Relaxed point defects in InAlSe2 (C2/c)

Each is one defect in a periodic cell, named by the atoms that it adds and removes. Nearby atoms may have rearranged, and its site needn't be the most stable one. Unless it was free, the lattice is the bulk crystal's, which may come from another functional.

Se in place of one Al atom (Al15In16Se33, charge +1), loosely relaxed in r2SCAN:
64
Lattice="0 -10.7645 0 -10.794 0 0.1405 1.8864 0 -15.9378" pbc="T T T"
Se 1.208 -7.434 -14.833
Se -1.311 -4.509 -14.657
Se -4.134 -2.045 -14.658
Se -6.705 -10.014 -14.647
In -4.472 -7.862 -14.379
In 0.818 -2.277 -14.41
In -0.962 -9.677 -13.948
In -6.353 -4.267 -13.873
Al -8.149 -8.684 -13.257
Al 0.001 -6.017 -13.339
Al -2.728 -3.252 -13.156
Al -5.364 -0.633 -13.191
Se -6.54 -7.324 -12.101
Se 1.374 -4.499 -12.046
Se -4.025 -9.919 -11.873
Se -1.348 -7.331 -11.899
Se -1.214 -1.94 -11.837
Se -9.339 -10.086 -11.732
Se -4.01 -4.698 -11.729
Se -6.752 -1.912 -11.714
Se -8.054 -6.006 -10.585
Al 0.128 -8.621 -10.527
Al -2.621 -0.534 -10.508
Al -5.228 -3.16 -10.345
In -6.723 -9.892 -9.902
In -1.636 -4.199 -9.725
In -3.542 -7.595 -9.577
In -8.968 -2.315 -9.337
Se -1.363 -9.831 -9.104
Se -3.784 -1.891 -8.928
Se -9.358 -7.395 -8.784
Se -6.605 -4.312 -8.737
Se -5.029 -8.749 -6.771
Se 0.362 -3.351 -6.812
Se -2.146 -6.286 -6.731
Se -7.598 -0.855 -6.656
In 0.06 -8.282 -6.449
In -5.613 -3.032 -6.365
In -7.229 -6.521 -6.006
In -1.943 -0.941 -5.985
Al -6.243 -10.17 -5.281
Al -3.609 -7.542 -5.276
Al -0.859 -4.787 -5.342
Al -9.044 -2.118 -5.179
Se -2.289 -3.427 -4.024
Se -4.836 -0.865 -4.04
Se -7.672 -8.822 -3.947
Se -2.113 -8.831 -3.921
Se -10.275 -6.235 -3.907
Se -4.891 -6.041 -3.917
Se -7.524 -3.423 -3.861
Se -10.297 -0.634 -3.793
Al -3.546 -10.22 -2.603
Al -6.194 -7.539 -2.571
Al -0.799 -2.175 -2.635
Al -8.935 -4.826 -2.523
In -2.527 -6.486 -1.88
In -4.556 -3.112 -1.797
In -7.965 -1.135 -1.75
In -9.913 -8.489 -1.714
Se -2.272 -0.933 -1.196
Se -4.812 -8.832 -1.106
Se -7.645 -6.289 -1.116
Se -10.177 -3.422 -1.02

Se in place of one In atom (Al16In15Se33, charge +1), relaxed in r2SCAN:
64
Lattice="0 -10.7645 0 -10.794 0 0.1405 1.8864 0 -15.9378" pbc="T T T"
Se 1.11 -7.326 -14.929
Se -6.627 -9.844 -14.728
Se -1.33 -4.443 -14.689
Se -4.165 -1.884 -14.674
In -1.172 -9.529 -14.358
In -4.291 -7.746 -14.238
In 0.955 -2.406 -14.238
In -6.581 -4.246 -13.877
Al -8.065 -8.445 -13.442
Al -0.016 -5.917 -13.324
Al -2.75 -3.139 -13.23
Al -5.379 -0.454 -13.194
Se -6.561 -7.044 -12.281
Se 1.397 -10.035 -12.206
Se -1.42 -7.278 -11.966
Se -3.975 -9.838 -11.885
Se -4.117 -4.555 -11.865
Se 1.312 -4.58 -11.874
Se -1.235 -1.918 -11.838
Se -6.877 -1.666 -11.724
Al 0.023 -8.624 -10.682
Al -7.909 -5.994 -10.651
Al -2.663 -0.521 -10.537
Al -5.372 -3.101 -10.427
Se -7.757 -10.089 -10.342
In -1.813 -4.189 -9.785
In -3.683 -7.673 -9.571
Se -8.819 -7.865 -9.292
In -9.177 -2.389 -9.298
Se -1.319 -9.833 -9.157
Se -6.8 -4.525 -9.108
Se -3.905 -1.892 -8.996
Se -5.015 -8.768 -6.718
Se -2.081 -6.321 -6.664
Se 0.4 -3.425 -6.704
Se -7.501 -0.959 -6.608
In 0.142 -8.497 -6.089
In -5.344 -3.176 -6.125
In -1.858 -1.116 -5.963
In -7.187 -6.561 -5.918
Al -6.204 -10.231 -5.24
Al -3.573 -7.558 -5.244
Al -0.838 -4.849 -5.245
Al -8.952 -2.171 -5.125
Se -7.596 -8.849 -3.861
Se -2.071 -8.82 -3.865
Se -4.876 -6.066 -3.875
Se -2.25 -3.459 -3.911
Se -4.797 -0.88 -3.939
Se -7.481 -3.475 -3.755
Se -10.262 -0.676 -3.778
Se -10.288 -6.253 -3.718
Al -3.466 -10.239 -2.556
Al -0.752 -2.171 -2.555
Al -6.144 -7.533 -2.476
Al -8.885 -4.847 -2.405
In -2.353 -6.316 -1.912
In -7.87 -1.137 -1.696
In -9.815 -8.588 -1.636
In -4.537 -3.053 -1.616
Se -4.729 -8.864 -1.057
Se -2.209 -0.913 -1.105
Se -7.603 -6.316 -0.993
Se -10.123 -3.405 -0.947

Al in place of one Se atom (Al17In16Se31, charge +1), relaxed in r2SCAN:
64
Lattice="0 -10.7645 0 -10.794 0 0.1405 1.8864 0 -15.9378" pbc="T T T"
Se -1.658 -4.72 -14.922
Se 1.198 -7.242 -14.838
Se -4.217 -1.986 -14.716
In 0.958 -3.097 -14.619
Se -6.593 -9.689 -14.451
In -0.826 -9.669 -14.077
In -4.249 -7.732 -14.128
In -6.395 -4.254 -14.015
Al -0.159 -5.861 -13.381
Al -2.785 -3.307 -13.346
Al -5.412 -0.594 -13.159
Al -8.164 -8.374 -13.146
Se -1.032 -2.118 -12.079
Se -1.413 -7.393 -11.981
Se -3.822 -10.119 -11.883
Se -3.987 -4.765 -11.853
Se -9.276 -9.984 -11.762
Se -6.999 -6.738 -11.843
Se -6.815 -1.998 -11.821
Al 0.502 -4.158 -11.507
Al 0.113 -8.583 -10.582
Al -2.427 -0.752 -10.56
Al -5.284 -3.258 -10.5
Al -8.339 -5.552 -10.206
In -7.04 -9.095 -9.783
In -1.86 -4.498 -9.773
In -3.663 -8.003 -9.624
In -8.84 -2.226 -9.304
Se -1.265 -9.972 -9.165
Se -3.605 -2.227 -9.083
Se -9.386 -7.279 -8.88
Se -6.696 -4.366 -8.897
Se 0.363 -3.342 -6.851
Se -2.115 -6.295 -6.754
Se -5.009 -8.761 -6.721
Se -7.482 -0.898 -6.646
In 0.115 -8.526 -6.214
In -5.287 -3.124 -6.071
In -1.905 -1.048 -5.993
In -7.274 -6.476 -5.908
Al -0.828 -4.808 -5.365
Al -3.587 -7.52 -5.267
Al -6.221 -10.18 -5.235
Al -8.996 -2.124 -5.231
Se -2.25 -3.438 -4.021
Se -7.639 -8.821 -3.879
Se -2.115 -8.821 -3.886
Se -10.258 -6.244 -3.892
Se -4.883 -6.026 -3.903
Se -7.519 -3.419 -3.851
Se -4.889 -0.824 -3.856
Se -10.282 -0.633 -3.859
Al -0.789 -2.129 -2.656
Al -3.51 -10.194 -2.508
Al -6.15 -7.525 -2.519
Al -8.895 -4.853 -2.532
In -2.463 -6.472 -1.892
In -7.829 -1 -1.851
In -4.518 -3.112 -1.706
In -9.828 -8.486 -1.519
Se -7.622 -6.277 -1.079
Se -10.135 -3.389 -1.089
Se -2.22 -0.942 -1.131
Se -4.728 -8.745 -1.029

Al in place of one Se atom (Al17In16Se31, charge +3), relaxed in r2SCAN:
64
Lattice="0 -10.7645 0 -10.794 0 0.1405 1.8864 0 -15.9378" pbc="T T T"
Se 1.306 -7.285 -14.757
Se -4.22 -1.994 -14.751
Se -1.285 -4.431 -14.7
Se -6.712 -9.783 -14.569
In -0.886 -9.56 -14.428
In 0.866 -2.224 -14.361
In -4.597 -7.537 -14.101
In -6.474 -4.298 -13.892
Al 0.045 -5.863 -13.307
Al -2.784 -3.202 -13.276
Al -5.401 -0.547 -13.268
Al -8.134 -8.538 -13.089
Se 1.343 -10.106 -11.97
Se -1.492 -7.2 -12.034
Se -4.103 -9.865 -11.869
Se 1.34 -4.471 -11.871
Se -6.846 -1.886 -11.872
Se -1.327 -1.872 -11.897
Se -4.065 -4.639 -11.826
Se -6.792 -7.367 -11.509
Al -0.345 -8.9 -10.976
Al -5.331 -3.108 -10.487
Al -2.724 -0.507 -10.533
Al -8.155 -5.855 -10.293
In -1.669 -4.2 -9.871
In -9.415 -1.868 -9.877
In -6.462 -10.2 -9.793
In -3.736 -7.378 -9.693
Se -1.405 -9.816 -9.137
Se -6.601 -4.512 -8.973
Se -3.989 -1.822 -9.007
Al -8.67 -5.597 -7.743
Se 0.703 -3.808 -6.903
Se -5.14 -8.742 -6.806
Se -2.091 -6.423 -6.814
Se -7.488 -1.023 -6.712
In -5.267 -3.209 -6.216
In 0.145 -8.646 -6.099
In -2.246 -0.848 -5.918
In -7.075 -6.837 -5.835
Al -3.584 -7.59 -5.356
Al -0.829 -4.998 -5.376
Al -6.257 -10.299 -5.313
Al -8.861 -2.287 -5.23
Se -2.238 -3.509 -4.186
Se 0.484 -0.816 -4.174
Se -4.994 -6.099 -4.077
Se -7.65 -8.852 -3.985
Se -2.124 -8.873 -3.968
Se -4.827 -0.891 -3.992
Se 0.458 -6.349 -3.909
Se -7.473 -3.515 -3.745
Al -0.793 -2.255 -2.742
Al -3.544 -10.224 -2.577
Al -6.162 -7.571 -2.541
Al -8.944 -4.903 -2.479
In -2.291 -6.381 -1.943
In -8.118 -1.228 -1.72
In -4.449 -3.167 -1.638
In -9.737 -8.652 -1.452
Se -2.219 -0.975 -1.271
Se -4.741 -8.799 -1.092
Se -7.637 -6.367 -1.092
Se -10.235 -3.475 -1.046

Al in place of one Se atom (Al17In16Se31, charge -1), relaxed in r2SCAN:
64
Lattice="0 -10.7645 0 -10.794 0 0.1405 1.8864 0 -15.9378" pbc="T T T"
Se 1.397 -7.429 -14.715
Se -1.123 -4.497 -14.717
Se -4.041 -2.003 -14.741
Se -6.609 -9.853 -14.572
In 0.958 -2.216 -14.299
In -4.584 -7.536 -14.169
In -0.87 -9.614 -13.908
In -6.325 -4.223 -13.891
Al 0.181 -5.949 -13.294
Al -2.607 -3.257 -13.296
Al -5.234 -0.543 -13.257
Al -8.023 -8.654 -13.051
Se -3.808 -9.927 -11.967
Se -1.286 -7.284 -11.96
Se -3.891 -4.724 -11.901
Se -9.18 -4.505 -11.924
Se -1.113 -2 -11.901
Se -6.63 -1.892 -11.884
Se -6.522 -7.384 -11.669
Se -9.312 -10.081 -11.61
Al -5.132 -3.181 -10.55
Al -2.556 -0.629 -10.587
Al 0.093 -8.539 -10.417
Al -7.958 -5.883 -10.375
In -1.529 -4.293 -9.861
In -3.66 -7.762 -9.666
In -8.868 -2.233 -9.602
In -7.74 -8.851 -9.368
Se -1.416 -9.896 -9.148
Se -6.601 -4.36 -9.122
Se -3.655 -2.076 -9.067
Al -9.544 -6.925 -8.552
Se -4.835 -9.012 -6.771
Se 0.511 -3.526 -6.825
Se -2.172 -6.339 -6.743
Se -7.578 -0.934 -6.694
In 0.014 -8.604 -6.559
In -8.186 -5.766 -6.298
In -5.612 -3.93 -6.063
In -2.499 -0.593 -6.022
Al -0.884 -4.838 -5.377
Al -6.265 -10.263 -5.308
Al -3.6 -7.612 -5.281
Al -9.023 -2.114 -5.209
Se -7.679 -8.821 -4.053
Se -2.299 -3.474 -4.062
Se -10.188 -6.251 -4.013
Se 0.439 -0.68 -3.987
Se -4.849 -6.119 -3.893
Se -4.884 -0.874 -3.913
Se -2.142 -8.859 -3.825
Se -7.557 -3.307 -3.688
Al -0.851 -2.198 -2.681
Al -6.24 -7.587 -2.63
Al -3.616 -10.205 -2.513
Al -8.97 -4.834 -2.515
In -9.79 -8.649 -1.779
In -2.657 -6.591 -1.824
In -4.438 -3.183 -1.771
In -8.163 -1.096 -1.739
Se -7.677 -6.333 -1.167
Se -2.291 -0.96 -1.189
Se -4.88 -8.802 -1.049
Se -10.282 -3.485 -1.036

Al in place of one Se atom (Al17In16Se31, charge -3), loosely relaxed in r2SCAN:
64
Lattice="0 -10.7645 0 -10.794 0 0.1405 1.8864 0 -15.9378" pbc="T T T"
Se 1.476 -7.223 -14.758
Se -1.437 -4.553 -14.783
Se -3.895 -1.783 -14.764
Se -6.715 -9.924 -14.667
In -1.274 -10.405 -13.985
In -4.787 -6.686 -13.938
In 0.962 -2.096 -13.844
In -7.371 -4.988 -13.584
Al 0.024 -5.846 -13.294
Al -2.702 -3.21 -13.261
Al -5.268 -0.49 -13.305
Al -8.062 -8.662 -13.146
Se -1.364 -7.503 -12.199
Se -6.629 -1.929 -11.983
Se -4.035 -9.815 -11.893
Se -3.943 -4.661 -11.855
Al 1.342 -4.158 -11.948
Se -9.368 -10.15 -11.824
Se -1.345 -1.902 -11.768
Se -6.601 -7.488 -11.639
Al 0.097 -8.653 -10.68
Al -8.02 -5.835 -10.532
Al -5.244 -3.202 -10.501
Al -2.745 -0.456 -10.491
In -0.717 -5.081 -10.192
In -8.925 -2.146 -9.852
In -6.617 -10.291 -9.811
In -3.225 -6.946 -9.775
Se -1.332 -9.82 -9.153
Se -9.432 -7.236 -9.065
Se -6.56 -4.543 -9.031
Se -4.072 -1.758 -8.994
Se 0.345 -3.378 -6.82
Se -5.07 -8.752 -6.735
Se -2.174 -6.258 -6.694
Se -7.559 -0.884 -6.64
In 0.042 -8.4 -6.524
In -5.419 -3.108 -6.423
In -1.873 -1.139 -6.05
In -7.24 -6.567 -5.984
Al -3.617 -7.542 -5.275
Al -0.856 -4.802 -5.314
Al -6.266 -10.2 -5.241
Al -9.007 -2.155 -5.216
Se -2.281 -3.431 -3.993
Se -7.686 -8.822 -3.914
Se -2.135 -8.839 -3.936
Se -4.913 -6.058 -3.904
Se -4.896 -0.855 -3.939
Se -10.316 -6.243 -3.848
Se -7.551 -3.456 -3.84
Se -10.304 -0.688 -3.834
Al -3.562 -10.2 -2.601
Al -0.817 -2.155 -2.603
Al -6.206 -7.552 -2.544
Al -8.982 -4.814 -2.513
In -2.585 -6.61 -1.809
In -7.967 -1.189 -1.742
In -4.434 -3.055 -1.439
In -9.846 -8.434 -1.318
Se -2.252 -0.861 -1.193
Se -4.773 -8.785 -1.086
Se -7.661 -6.267 -1.138
Se -10.186 -3.394 -0.994

Al in place of one Se atom (Al17In16Se31, charge +2, atomic moments summing to 0.5 μB), loosely relaxed in r2SCAN:
64
Lattice="0 -10.7645 0 -10.794 0 0.1405 1.8864 0 -15.9378" pbc="T T T"
Se -1.55 -4.732 -14.837
Se 1.26 -7.165 -14.723
Se -4.154 -2.025 -14.658
Se -6.573 -9.755 -14.45
In -4.315 -7.725 -14.262
In -9.032 -4.068 -14.324
In -0.833 -9.791 -14.084
In -5.957 -4.353 -13.941
Al -0.276 -5.996 -13.267
Al -2.658 -3.302 -13.291
Al -8.098 -8.44 -13.11
Al -5.387 -0.63 -13.117
Se -0.937 -2.077 -12.084
Se -1.484 -7.522 -11.941
Se -3.81 -10.185 -11.811
Se -9.28 -10.038 -11.779
Se -6.848 -6.868 -11.815
Se -3.866 -4.781 -11.803
Se -6.763 -2.09 -11.806
Al 0.401 -4.131 -11.375
Al 0.108 -8.665 -10.573
Al -5.217 -3.313 -10.466
Al -2.386 -0.82 -10.513
Al -8.266 -5.687 -10.305
In -7.088 -9.236 -9.705
In -3.69 -8.034 -9.635
In -1.768 -4.526 -9.461
In -8.789 -2.394 -9.297
Se -1.223 -10.036 -9.118
Se -3.567 -2.29 -9.01
Se -9.431 -7.259 -8.93
Se -6.709 -4.451 -8.932
Se 0.293 -3.263 -6.872
Se -5.125 -8.662 -6.799
Se -2.153 -6.175 -6.832
Se -7.592 -0.839 -6.725
In 0.111 -8.477 -6.194
In -5.312 -3.095 -6.015
In -1.966 -0.933 -6.019
In -7.407 -6.365 -5.949
Al -3.686 -7.417 -5.367
Al -0.889 -4.718 -5.371
Al -6.307 -10.119 -5.319
Al -9.059 -2.045 -5.25
Se -2.201 -8.714 -4.005
Se 0.461 -6.151 -4.031
Se -4.957 -5.939 -3.975
Se -2.31 -3.35 -4.031
Se 0.462 -0.561 -4.004
Se -7.716 -8.757 -3.941
Se -7.589 -3.339 -3.872
Se -4.969 -0.748 -3.933
Al -0.858 -2.038 -2.651
Al -3.57 -10.104 -2.608
Al -6.229 -7.44 -2.588
Al -8.969 -4.753 -2.53
In -2.551 -6.394 -1.947
In -7.795 -0.897 -1.893
In -9.9 -8.449 -1.653
In -4.463 -2.988 -1.631
Se -2.294 -0.799 -1.197
Se -4.787 -8.657 -1.125
Se -7.7 -6.221 -1.125
Se -10.179 -3.276 -1.061

Al in place of one Se atom (Al17In16Se31, charge -2, atomic moments summing to 0.4 μB), relaxed in r2SCAN:
64
Lattice="0 -10.7645 0 -10.794 0 0.1405 1.8864 0 -15.9378" pbc="T T T"
Se 1.289 -7.308 -14.89
Se -4.097 -2.02 -14.84
Se -6.697 -9.737 -14.72
Se -1.244 -4.428 -14.731
In 0.993 -2.206 -14.155
In -4.579 -7.361 -14.106
In -6.223 -4.28 -13.973
In -1.126 -9.815 -13.947
Al -5.355 -0.502 -13.459
Al 0.066 -5.924 -13.391
Al -2.683 -3.194 -13.258
Al -8.158 -8.541 -13.23
Se -3.867 -9.857 -12.261
Se -6.79 -1.881 -12.156
Se -1.399 -7.218 -12.023
Se 1.392 -4.479 -12.024
Se 1.351 -9.983 -11.946
Se -3.982 -4.613 -11.862
Se -1.214 -1.891 -11.925
Se -6.695 -7.237 -11.845
Al -5.277 -3.03 -10.658
Al -2.712 -0.54 -10.704
Al 0.027 -8.486 -10.503
Al -8.064 -5.838 -10.378
In -0.611 -5.223 -9.814
In -7.57 -9.119 -9.573
In -4.374 -8.362 -9.601
In -8.51 -1.704 -9.522
Se -1.569 -9.793 -9.282
Se -6.736 -4.21 -9.202
Se -4.209 -1.529 -9.208
Al -9.394 -7.158 -8.579
Se 0.616 -3.561 -6.766
In -0.1 -8.68 -6.697
Se -2.136 -6.358 -6.671
Se -4.662 -9.11 -6.549
Se -7.445 -1.005 -6.549
In -8.147 -5.794 -6.393
In -5.6 -3.921 -6.081
In -2.312 -0.496 -5.974
Al -0.794 -4.889 -5.322
Al -6.142 -10.349 -5.138
Al -3.498 -7.593 -5.128
Al -8.941 -2.163 -5.106
Se -10.046 -6.287 -4.005
Se -2.204 -3.565 -3.975
Se -7.601 -8.953 -3.922
Se -4.858 -6.137 -3.834
Se -4.712 -0.924 -3.778
Se -10.316 -0.719 -3.803
Se -2.037 -8.803 -3.647
Se -7.45 -3.325 -3.602
Al -6.195 -7.634 -2.553
Al -0.779 -2.25 -2.612
Al -8.892 -4.851 -2.472
Al -3.497 -10.21 -2.38
In -9.825 -8.587 -1.727
In -2.667 -6.471 -1.696
In -4.366 -3.209 -1.679
In -8.085 -1.053 -1.704
Se -7.635 -6.361 -1.112
Se -2.173 -0.986 -1.089
Se -4.808 -8.803 -0.957
Se -10.209 -3.527 -0.972

Al in place of one In atom (Al17In15Se32, charge +2), loosely relaxed in r2SCAN:
64
Lattice="0 -10.7645 0 -10.794 0 0.1405 1.8864 0 -15.9378" pbc="T T T"
Se 1.264 -7.447 -14.922
Se -3.999 -2.03 -14.869
Se -6.765 -10.1 -14.793
Se -1.119 -4.492 -14.687
In 1.092 -2.26 -14.356
In -1.034 -9.59 -14.297
In -6.238 -4.346 -14.31
Al -5.253 -0.605 -13.479
Al -8.078 -8.696 -13.391
Al 0.168 -5.996 -13.336
Al -2.627 -3.24 -13.302
Se -1.175 -7.43 -11.98
Se -4.016 -4.71 -12.017
Se -4.114 -9.952 -11.866
Se -6.508 -7.576 -11.928
Se -9.108 -4.695 -11.916
Se -1.199 -1.892 -11.937
Se -9.123 -10.18 -11.776
Se -6.647 -1.732 -11.807
Al -6.559 -10.024 -11.059
Al 0.274 -8.73 -10.588
Al -7.833 -6.131 -10.505
Al -5.214 -3.258 -10.536
Al -2.636 -0.605 -10.538
In -1.672 -4.218 -9.906
In -3.301 -7.411 -9.828
In -9.073 -2.606 -9.681
Se -1.313 -9.872 -9.201
Se -6.638 -4.578 -9.127
Se -3.759 -2.09 -9.039
Se -9.06 -7.523 -8.903
In -7.045 -9.508 -8.518
Se 0.255 -3.29 -6.942
Se -4.953 -8.983 -6.782
Se -2.243 -6.199 -6.803
Se -7.549 -0.763 -6.694
In -0.113 -8.508 -6.19
In -1.951 -0.972 -6.135
In -5.003 -3.116 -5.912
In -7.714 -6.001 -5.844
Al -3.718 -7.41 -5.361
Al -0.921 -4.738 -5.419
Al -9.152 -2.041 -5.326
Al -6.271 -10.167 -5.15
Se 0.459 -6.145 -4.079
Se -2.295 -3.331 -4.065
Se 0.425 -0.511 -4.108
Se -2.281 -8.755 -3.996
Se -7.677 -8.684 -3.961
Se -5.001 -5.928 -4.027
Se -7.636 -3.349 -4.017
Se -5.05 -0.835 -3.717
Al -0.823 -2.001 -2.702
Al -6.213 -7.405 -2.562
Al -8.998 -4.707 -2.57
Al -3.633 -10.093 -2.532
In -2.607 -6.427 -1.922
In -7.944 -0.91 -1.876
In -4.256 -3.227 -1.567
In -9.742 -8.44 -1.539
Se -2.25 -0.79 -1.199
Se -4.775 -8.596 -1.057
Se -7.68 -6.121 -1.147
Se -10.215 -3.272 -1.106

In in place of one Se atom (Al16In17Se31, charge +1), relaxed in r2SCAN:
64
Lattice="0 -10.7645 0 -10.794 0 0.1405 1.8864 0 -15.9378" pbc="T T T"
Se 1.191 -7.48 -15.022
Se -1.48 -4.498 -14.935
Se -4.19 -1.993 -14.702
In 0.792 -2.401 -14.576
Se -6.686 -9.844 -14.547
In -4.413 -7.811 -14.145
In -6.206 -4.373 -14.129
In -1.006 -9.556 -13.971
Al 0.062 -5.84 -13.714
Al -2.73 -3.25 -13.276
Al -8.207 -8.525 -13.213
Al -5.471 -0.657 -13.193
Se -4.043 -10.012 -11.888
Se 1.413 -10.049 -11.949
Se -6.917 -6.954 -11.941
Se -1.075 -6.964 -11.892
Se -3.979 -4.753 -11.894
In -9.228 -4.341 -11.881
Se -1.147 -2.057 -11.921
Se -6.875 -2.112 -11.826
Al 0.207 -8.515 -10.58
Al -2.56 -0.613 -10.6
Al -5.238 -3.281 -10.49
Al -8.003 -5.872 -10.049
In -6.959 -9.588 -9.83
In -1.734 -4.314 -9.725
In -3.614 -7.739 -9.625
Se -1.365 -9.777 -9.258
In -8.786 -2.53 -9.145
Se -3.805 -1.98 -9.086
Se -9.162 -7.504 -8.77
Se -6.421 -4.578 -8.819
Se -5.056 -8.737 -6.783
Se 0.344 -3.369 -6.797
Se -2.15 -6.311 -6.725
Se -7.531 -0.923 -6.653
In -0.002 -8.59 -6.224
In -5.241 -3.094 -6.111
In -1.948 -1.032 -5.985
In -7.334 -6.451 -5.9
Al -6.249 -10.168 -5.289
Al -3.642 -7.525 -5.286
Al -0.87 -4.839 -5.327
Al -9.017 -2.136 -5.19
Se -2.278 -3.426 -4.002
Se -7.671 -8.811 -3.94
Se -2.172 -8.811 -3.89
Se -4.925 -6.023 -3.92
Se -4.915 -0.81 -3.911
Se -10.31 -6.252 -3.838
Se -7.553 -3.429 -3.807
Se -10.318 -0.642 -3.838
Al -0.812 -2.135 -2.617
Al -3.586 -10.166 -2.533
Al -6.199 -7.523 -2.547
Al -8.969 -4.832 -2.485
In -2.516 -6.452 -1.92
In -4.58 -3.12 -1.785
In -7.913 -1.045 -1.81
In -9.83 -8.588 -1.61
Se -2.284 -0.898 -1.164
Se -7.67 -6.298 -1.092
Se -4.804 -8.749 -1.045
Se -10.192 -3.382 -1.002

In in place of one Se atom (Al16In17Se31, charge +3), loosely relaxed in r2SCAN:
64
Lattice="0 -10.7645 0 -10.794 0 0.1405 1.8864 0 -15.9378" pbc="T T T"
Se 1.26 -7.333 -14.767
Se -4.147 -1.952 -14.758
Se -1.279 -4.451 -14.713
Se -6.735 -9.866 -14.649
In -0.945 -9.636 -14.501
In -4.511 -7.667 -14.289
In -6.27 -4.171 -14.274
In 0.952 -2.305 -14.31
Al -0.025 -5.946 -13.323
Al -2.735 -3.194 -13.269
Al -5.411 -0.56 -13.293
Al -8.151 -8.617 -13.182
Se -1.517 -7.221 -11.952
Se -4.133 -9.883 -11.851
Se -4.035 -4.676 -11.898
Se -6.855 -1.86 -11.873
Se 1.164 -4.512 -11.799
Se -1.294 -1.931 -11.833
Se -9.362 -10.131 -11.742
Se -6.654 -7.396 -11.724
Al -0.302 -8.905 -10.939
Al -7.787 -5.596 -10.82
Al -5.347 -3.211 -10.573
Al -2.706 -0.544 -10.557
In -1.639 -4.35 -9.909
In -6.103 -10.614 -9.832
In -8.176 -8.585 -9.34
In -3.577 -7.437 -9.302
In -9.098 -2.243 -9.206
Se -1.419 -9.862 -9.128
Se -6.738 -4.476 -9.069
Se -4.149 -1.763 -9.047
Se 0.333 -3.336 -6.772
Se -5.073 -8.716 -6.737
Se -2.123 -6.298 -6.673
Se -7.548 -0.899 -6.607
In 0.104 -8.524 -5.987
In -7.351 -6.424 -5.85
In -5.283 -3.157 -5.924
In -1.911 -1.039 -5.924
Al -0.87 -4.784 -5.292
Al -6.268 -10.157 -5.238
Al -3.628 -7.513 -5.249
Al -9.02 -2.125 -5.154
Se -7.661 -8.768 -3.871
Se -2.154 -8.795 -3.86
Se -4.913 -6.006 -3.89
Se -2.267 -3.392 -3.938
Se -4.929 -0.816 -3.874
Se -10.324 -6.197 -3.777
Se -7.549 -3.42 -3.778
Se -10.301 -0.614 -3.794
Al -0.78 -2.105 -2.556
Al -3.565 -10.179 -2.52
Al -6.177 -7.48 -2.49
Al -8.961 -4.785 -2.425
In -2.411 -6.347 -1.887
In -7.829 -0.983 -1.802
In -4.502 -3.152 -1.686
In -9.884 -8.52 -1.607
Se -2.278 -0.878 -1.115
Se -4.776 -8.751 -1.012
Se -7.65 -6.248 -1.037
Se -10.183 -3.364 -0.932

In in place of one Se atom (Al16In17Se31, charge -1), relaxed in r2SCAN:
64
Lattice="0 -10.7645 0 -10.794 0 0.1405 1.8864 0 -15.9378" pbc="T T T"
Se 1.339 -7.186 -14.835
Se -1.323 -4.522 -14.821
Se -4.388 -2.157 -14.849
Se -6.777 -9.994 -14.636
In -4.438 -7.93 -14.113
In 0.926 -2.429 -14.104
In -1.127 -9.018 -14.02
In -6.444 -4.795 -13.884
Al -2.838 -3.285 -13.434
Al 0.298 -5.583 -13.296
Al -5.525 -0.777 -13.27
Al -8.167 -8.604 -13.242
Se 1.118 -10.068 -12.247
Se -1.454 -1.852 -12.142
Se -3.922 -4.842 -11.984
Se -4.291 -10.039 -11.894
Se -6.721 -7.349 -11.844
Se -1.086 -6.943 -11.781
Se -6.787 -2.321 -11.839
In -9.382 -3.998 -11.144
Al 0.171 -8.589 -10.59
Al -2.735 -0.55 -10.639
Al -5.158 -3.475 -10.459
Al -7.915 -5.99 -10.176
In -1.519 -4.081 -9.985
In -8.838 -1.279 -9.94
In -4.047 -7.547 -9.644
In -6.753 -9.698 -9.5
Se -1.356 -9.901 -9.292
Se -3.827 -2.031 -9.092
Se -9.041 -7.722 -8.852
Se -6.043 -5.058 -8.895
Se 0.346 -3.344 -6.838
Se -4.999 -8.772 -6.657
Se -2.152 -6.264 -6.729
Se -7.505 -0.912 -6.613
In -0.066 -8.572 -6.37
In -5.289 -3.121 -6.22
In -1.851 -1.134 -6.038
In -7.313 -6.508 -5.948
Al -0.843 -4.789 -5.349
Al -6.239 -10.212 -5.202
Al -3.587 -7.481 -5.233
Al -9.019 -2.143 -5.207
Se -2.26 -3.442 -3.968
Se 0.469 -0.647 -3.987
Se -7.694 -8.837 -3.914
Se -2.112 -8.766 -3.855
Se -10.254 -6.221 -3.9
Se -4.932 -5.996 -3.915
Se -4.852 -0.844 -3.888
Se -7.525 -3.413 -3.835
Al -3.526 -10.175 -2.55
Al -6.224 -7.511 -2.577
Al -0.801 -2.13 -2.591
Al -8.949 -4.792 -2.515
In -2.575 -6.42 -1.839
In -7.95 -1.098 -1.774
In -9.943 -8.415 -1.632
In -4.42 -3.047 -1.58
Se -4.798 -8.736 -1.116
Se -7.671 -6.271 -1.117
Se -2.234 -0.855 -1.125
Se -10.169 -3.386 -1.007
